Relaxed structures from a DFT study of a vacancy of Ge next to interstitial O in SiGe (F-43m); an ordered alloy

They can include metastable forms, forms that only their symmetry keeps from distorting, and reference structures, such as a clean host or a free molecule. Many lattices were held, and may come from another functional. Learned potentials proposed many of the starting structures, and made any amorphous part.

A supercell with the defect (107 Ge, 1 O and 108 Si atoms), relaxed in r2SCAN:
216
Lattice="-0.0001 0 -16.6403 16.6402 0 0.0001 0 -16.6402 0" pbc="T T T"
Ge 16.638 -16.637 -16.638
Ge 8.325 -13.873 -16.628
Ge 13.848 -13.875 -16.612
Ge 11.083 -11.152 -16.581
Ge 8.327 -8.318 -16.638
Ge 13.859 -8.324 -16.637
Ge 11.103 -5.491 -16.585
Ge 8.34 -2.77 -16.617
Ge 13.863 -2.762 -16.622
Ge 11.095 0.001 -16.621
Si 1.408 -15.25 -15.276
Si 6.915 -15.246 -15.26
Si 4.157 -12.473 -15.261
Si 15.253 -12.479 -15.254
Si 1.381 -9.702 -15.255
Si 6.944 -9.711 -15.253
Si 4.164 -6.937 -15.254
Si 15.242 -6.927 -15.252
Si 1.389 -4.166 -15.26
Si 6.934 -4.16 -15.255
Si 4.142 -1.387 -15.273
Si 12.479 -15.276 -15.202
Si 12.475 -9.719 -15.245
Si 9.712 -6.923 -15.248
Si 12.472 -4.057 -15.154
Si 9.72 -1.374 -15.208
Si 15.263 -1.389 -15.242
Si 9.719 -12.586 -15.148
Ge 5.536 -13.863 -13.871
Ge 0.056 -13.837 -13.897
Ge 2.786 -11.075 -13.87
Ge 8.326 -11.106 -13.861
Ge 13.85 -11.12 -13.859
Ge 5.564 -8.313 -13.866
Ge 11.095 -8.32 -13.863
Ge 16.624 -8.325 -13.866
Ge 2.764 -5.562 -13.869
Ge 8.343 -5.521 -13.863
Ge 13.862 -5.529 -13.857
Ge 0.012 -2.776 -13.869
Ge 5.498 -2.799 -13.894
Ge 2.774 0 -13.872
Ge 8.254 -0.027 -13.878
Ge 13.917 -16.621 -13.831
Ge 11.065 -14.057 -13.676
Ge 11.146 -2.58 -13.675
Si 4.153 -15.251 -12.483
Si 15.338 -15.218 -12.515
Si 1.408 -12.458 -12.484
Si 6.915 -12.474 -12.488
Si 12.48 -12.531 -12.457
Si 4.17 -9.693 -12.48
Si 9.712 -9.714 -12.478
Si 15.238 -9.718 -12.48
Si 1.374 -6.941 -12.481
Si 6.953 -6.919 -12.48
Si 12.476 -6.925 -12.477
Si 4.143 -4.178 -12.483
Si 9.722 -4.112 -12.467
Si 15.264 -4.149 -12.484
Si 1.396 -1.387 -12.482
Si 6.86 -1.416 -12.512
Si 9.538 -15.479 -12.254
Si 12.574 -1.104 -12.195
O 9.938 -16.638 -11.095
Ge 2.774 -13.861 -11.093
Ge 8.253 -13.856 -11.067
Ge 13.919 -13.903 -11.112
Ge 5.544 -11.089 -11.091
Ge 11.096 -11.112 -11.094
Ge 16.638 -11.096 -11.097
Ge 2.769 -8.321 -11.095
Ge 8.328 -8.321 -11.093
Ge 13.861 -8.32 -11.094
Ge 5.544 -5.551 -11.096
Ge 11.096 -5.528 -11.091
Ge 16.638 -5.545 -11.09
Ge 2.774 -2.779 -11.094
Ge 8.253 -2.783 -11.122
Ge 13.916 -2.743 -11.074
Ge 0.018 0 -11.094
Ge 5.53 0 -11.093
Si 12.576 -15.541 -9.992
Si 9.535 -1.155 -9.938
Si 1.396 -15.252 -9.706
Si 6.86 -15.221 -9.677
Si 4.143 -12.461 -9.706
Si 9.721 -12.526 -9.72
Si 15.264 -12.491 -9.703
Si 1.374 -9.699 -9.706
Si 6.95 -9.719 -9.709
Si 12.476 -9.714 -9.71
Si 4.167 -6.945 -9.707
Si 9.712 -6.925 -9.71
Si 15.237 -6.92 -9.708
Si 1.404 -4.177 -9.706
Si 6.915 -4.165 -9.699
Si 12.476 -4.108 -9.726
Si 4.153 -1.388 -9.705
Si 15.333 -1.418 -9.675
Ge 11.149 -14.061 -8.516
Ge 11.054 -2.583 -8.509
Ge 8.253 -16.612 -8.311
Ge 0.013 -13.865 -8.318
Ge 5.498 -13.84 -8.294
Ge 2.764 -11.079 -8.318
Ge 8.341 -11.117 -8.324
Ge 13.863 -11.111 -8.331
Ge 5.563 -8.326 -8.321
Ge 11.095 -8.32 -8.324
Ge 16.625 -8.314 -8.321
Ge 2.782 -5.562 -8.318
Ge 8.326 -5.534 -8.326
Ge 13.848 -5.52 -8.327
Ge 0.051 -2.801 -8.293
Ge 5.535 -2.777 -8.316
Ge 2.774 0 -8.315
Ge 13.916 -0.019 -8.35
Si 9.724 -15.267 -6.983
Si 12.473 -12.581 -7.037
Si 9.716 -4.055 -7.039
Si 12.477 -1.367 -6.984
Si 4.143 -15.251 -6.916
Si 15.264 -15.249 -6.944
Si 1.389 -12.473 -6.928
Si 6.934 -12.479 -6.934
Si 4.166 -9.702 -6.933
Si 9.712 -9.715 -6.94
Si 15.242 -9.711 -6.936
Si 1.381 -6.936 -6.933
Si 6.945 -6.928 -6.934
Si 12.475 -6.92 -6.942
Si 4.156 -4.165 -6.928
Si 15.253 -4.16 -6.933
Si 1.404 -1.388 -6.916
Si 6.916 -1.395 -6.929
Ge 8.344 -13.871 -5.574
Ge 13.863 -13.877 -5.564
Ge 11.103 -11.149 -5.603
Ge 11.081 -5.49 -5.603
Ge 8.326 -2.767 -5.559
Ge 13.849 -2.766 -5.573
Ge 11.096 -0.002 -5.565
Ge 5.544 -16.637 -5.543
Ge 2.764 -13.865 -5.531
Ge 5.551 -11.092 -5.544
Ge 16.635 -11.092 -5.546
Ge 2.773 -8.32 -5.548
Ge 8.326 -8.322 -5.548
Ge 13.86 -8.317 -5.55
Ge 5.551 -5.548 -5.545
Ge 16.636 -5.549 -5.544
Ge 2.782 -2.776 -5.532
Ge 16.638 -0.004 -5.548
Si 1.374 -15.253 -4.152
Si 6.954 -15.254 -4.175
Si 12.476 -15.256 -4.168
Si 4.165 -12.479 -4.157
Si 9.713 -12.486 -4.171
Si 15.242 -12.482 -4.166
Si 1.386 -9.706 -4.161
Si 6.937 -9.704 -4.158
Si 12.477 -9.729 -4.183
Si 4.16 -6.933 -4.16
Si 9.712 -6.909 -4.184
Si 15.25 -6.934 -4.159
Si 1.381 -4.16 -4.157
Si 6.945 -4.159 -4.166
Si 12.475 -4.152 -4.173
Si 9.712 -1.383 -4.168
Si 15.237 -1.385 -4.173
Si 4.167 -1.387 -4.149
Ge 5.565 -13.868 -2.781
Ge 11.095 -13.871 -2.773
Ge 16.624 -13.868 -2.767
Ge 2.773 -11.094 -2.774
Ge 8.327 -11.096 -2.775
Ge 13.859 -11.097 -2.77
Ge 5.549 -8.32 -2.773
Ge 11.089 -8.322 -2.772
Ge 16.637 -8.32 -2.774
Ge 2.773 -5.546 -2.773
Ge 8.326 -5.545 -2.772
Ge 13.859 -5.543 -2.776
Ge 5.562 -2.773 -2.768
Ge 11.095 -2.769 -2.774
Ge 16.625 -2.772 -2.778
Ge 2.769 0.001 -2.772
Ge 8.328 0 -2.773
Ge 13.861 0 -2.773
Si 4.17 -15.253 -1.401
Si 9.712 -15.256 -1.379
Si 15.237 -15.254 -1.374
Si 1.381 -12.479 -1.391
Si 6.944 -12.48 -1.383
Si 12.475 -12.489 -1.374
Si 4.16 -9.706 -1.387
Si 9.713 -9.732 -1.362
Si 15.25 -9.704 -1.389
Si 1.385 -6.933 -1.387
Si 6.937 -6.935 -1.389
Si 12.477 -6.911 -1.365
Si 4.165 -4.16 -1.391
Si 9.712 -4.154 -1.378
Si 15.242 -4.157 -1.381
Si 1.374 -1.387 -1.395
Si 6.95 -1.385 -1.375
Si 12.476 -1.383 -1.379
Ge 2.786 -13.864 -0.018
Ge 5.552 -11.092 -0.002
Ge 16.636 -11.092 -0.002
Ge 2.773 -8.32 0
Ge 5.55 -5.549 -0.002
Ge 16.634 -5.548 -0.001
Ge 2.764 -2.776 -0.015
Ge 5.544 -0.003 -0.004
